Relaxed structures: Fm-3m Pt(100) on C2/m Ni3Sn4(001)

10 cells of Pt(100) on 3 of Ni3Sn4(001), with [021] along [1-30]; the film is strained by −2.5% and −2.6% in the plane and +3.8% along its normal. The learned potential PET-MAD placed the film on the substrate, for up to three pairs of terminations. DFT then relaxed up to 6 Å on each side of the interface, with the rest of the substrate held and the rest of the film rigid, and the same atoms of each slab alone.

The interface (Ni27Pt60Sn36), relaxed in r2SCAN+rVV10:
123
Lattice="-6.0609 -6.0676 0 6.0609 -6.0676 0 0 0 38.4" pbc="T T F"
Sn -2.021 -9.985 6.567
Sn 2.02 -9.985 6.567
Sn 0 -3.917 6.567
Ni 0 -11.572 6.654
Ni -2.02 -5.504 6.654
Ni 2.02 -5.504 6.654
Sn -4.042 -7.096 7.026
Sn -0.002 -7.096 7.026
Sn 4.039 -7.096 7.026
Ni -0.001 -9.399 8.075
Ni -2.022 -3.331 8.075
Ni 2.019 -3.331 8.075
Sn 0 -11.771 9.101
Sn -2.02 -5.703 9.101
Sn 2.021 -5.703 9.101
Sn -2.021 -8.942 9.624
Sn 2.019 -8.942 9.624
Sn -0.001 -2.874 9.624
Ni -4.04 -7.268 9.791
Ni 0 -7.268 9.791
Ni 4.041 -7.268 9.791
Ni -2.02 -6.859 11.424
Ni 2.02 -6.859 11.424
Ni 0 -0.791 11.424
Sn -4.041 -5.152 11.54
Sn 0 -5.152 11.54
Sn 4.041 -5.152 11.54
Sn 0 -8.427 12.172
Sn -2.02 -2.36 12.172
Sn 2.02 -2.36 12.172
Ni 0 -10.773 13.113
Ni -2.02 -4.705 13.113
Ni 2.02 -4.705 13.113
Sn -2.02 -7.05 14.054
Sn 2.02 -7.05 14.054
Sn 0 -0.982 14.054
Sn -4.041 -4.257 14.686
Sn 0 -4.258 14.686
Sn 4.041 -4.257 14.686
Ni 0 -8.619 14.801
Ni -2.02 -2.551 14.801
Ni 2.02 -2.551 14.801
Ni -2.036 -8.217 16.488
Ni 1.986 -8.239 16.467
Sn -0.026 -6.561 16.519
Sn 4.076 -6.559 16.548
Sn -4.049 -6.527 16.535
Ni 0.035 -2.171 16.464
Sn 2.084 -3.789 17.114
Sn -2.038 -3.686 17.11
Sn -0.064 -9.778 17.23
Ni 2.034 -6.17 18.029
Ni -2.081 -6.072 18.043
Ni -5.999 -6.109 18.11
Sn 0.211 -2.398 19.186
Sn 1.91 -8.378 19.258
Sn -2.189 -8.316 19.332
Sn -0.054 -5.604 19.449
Ni -2.001 -3.855 19.545
Ni 2.129 -4.173 19.595
Sn 4.138 -6 19.664
Sn -4.034 -5.487 19.719
Ni -0.199 -10.029 19.789
Pt -1.175 -2.172 21.398
Pt -0.929 -8.2 21.641
Pt 2.53 -6.966 21.563
Pt 0.144 -11.892 21.69
Pt 1.454 -9.458 21.689
Pt -3.415 -7.096 21.668
Pt 3.751 -4.439 21.698
Pt 1.273 -3.284 21.722
Pt -2.231 -4.675 21.827
Pt 0.186 -5.777 21.941
Pt 3.218 -8.81 23.729
Pt 4.4 -6.425 23.676
Pt 0.744 -1.531 23.744
Pt -0.46 -10.045 23.763
Pt -2.882 -8.817 23.787
Pt 0.812 -7.656 23.784
Pt -1.65 -6.45 23.831
Pt -4.088 -5.198 23.788
Pt 2.023 -5.179 23.794
Pt -0.451 -3.924 23.804
Pt 0.152 -11.864 25.781
Pt 1.385 -9.447 25.805
Pt -1.042 -8.24 25.817
Pt -3.481 -7.005 25.818
Pt 2.61 -7.021 25.791
Pt 0.188 -5.806 25.808
Pt -2.249 -4.579 25.802
Pt 3.808 -4.596 25.802
Pt 1.376 -3.362 25.806
Pt -1.049 -2.14 25.798
Pt -0.435 -10.048 27.827
Pt -2.859 -8.835 27.827
Pt 3.202 -8.835 27.827
Pt 0.777 -7.621 27.827
Pt -1.647 -6.407 27.827
Pt 4.414 -6.407 27.827
Pt -4.072 -5.194 27.827
Pt 1.989 -5.194 27.827
Pt -0.435 -3.98 27.827
Pt 0.777 -1.553 27.827
Pt 0.17 -11.869 29.861
Pt 1.382 -9.442 29.861
Pt -1.042 -8.228 29.861
Pt -3.466 -7.015 29.861
Pt 2.595 -7.015 29.861
Pt 0.17 -5.801 29.861
Pt -2.254 -4.588 29.861
Pt 3.807 -4.588 29.861
Pt 1.382 -3.374 29.861
Pt -1.042 -2.161 29.861
Pt -0.436 -10.048 31.847
Pt -2.861 -8.834 31.847
Pt 3.2 -8.834 31.847
Pt 0.776 -7.621 31.847
Pt -1.648 -6.407 31.847
Pt 4.412 -6.407 31.847
Pt -4.073 -5.194 31.847
Pt 1.988 -5.194 31.847
Pt -0.436 -3.98 31.847
Pt 0.776 -1.553 31.847

The strained slab of Fm-3m Pt(100) alone (Pt60), relaxed in r2SCAN+rVV10:
60
Lattice="-6.0609 -6.0676 0 6.0609 -6.0676 0 0 0 24" pbc="T T F"
Pt 0.176 -11.869 6.982
Pt 1.389 -9.442 6.982
Pt -1.036 -8.228 6.982
Pt -3.46 -7.014 6.982
Pt 2.601 -7.015 6.982
Pt 0.176 -5.801 6.982
Pt -2.248 -4.588 6.982
Pt 3.813 -4.588 6.982
Pt 1.389 -3.374 6.982
Pt -1.036 -2.161 6.982
Pt -0.43 -10.049 8.967
Pt -2.854 -8.835 8.967
Pt 3.206 -8.835 8.967
Pt 0.782 -7.622 8.967
Pt -1.642 -6.408 8.967
Pt 4.418 -6.408 8.967
Pt -4.067 -5.195 8.967
Pt 1.994 -5.195 8.967
Pt -0.43 -3.981 8.967
Pt 0.782 -1.554 8.967
Pt 0.175 -11.869 10.99
Pt 1.387 -9.442 10.99
Pt -1.037 -8.229 10.99
Pt -3.461 -7.015 10.99
Pt 2.599 -7.015 10.99
Pt 0.175 -5.802 10.99
Pt -2.249 -4.588 10.99
Pt 3.812 -4.588 10.99
Pt 1.387 -3.375 10.99
Pt -1.037 -2.161 10.99
Pt -0.431 -10.049 13.012
Pt -2.856 -8.836 13.012
Pt 3.205 -8.836 13.012
Pt 0.781 -7.622 13.012
Pt -1.644 -6.409 13.012
Pt 4.417 -6.409 13.012
Pt -4.068 -5.195 13.012
Pt 1.993 -5.195 13.012
Pt -0.431 -3.982 13.012
Pt 0.781 -1.554 13.012
Pt 0.174 -11.87 15.047
Pt 1.386 -9.443 15.047
Pt -1.038 -8.229 15.047
Pt -3.463 -7.016 15.047
Pt 2.598 -7.016 15.047
Pt 0.174 -5.802 15.047
Pt -2.251 -4.589 15.047
Pt 3.81 -4.589 15.047
Pt 1.386 -3.375 15.047
Pt -1.038 -2.162 15.047
Pt -0.433 -10.049 17.033
Pt -2.857 -8.835 17.033
Pt 3.204 -8.835 17.033
Pt 0.779 -7.622 17.033
Pt -1.645 -6.409 17.033
Pt 4.416 -6.409 17.033
Pt -4.069 -5.195 17.033
Pt 1.992 -5.195 17.033
Pt -0.433 -3.981 17.033
Pt 0.78 -1.554 17.033
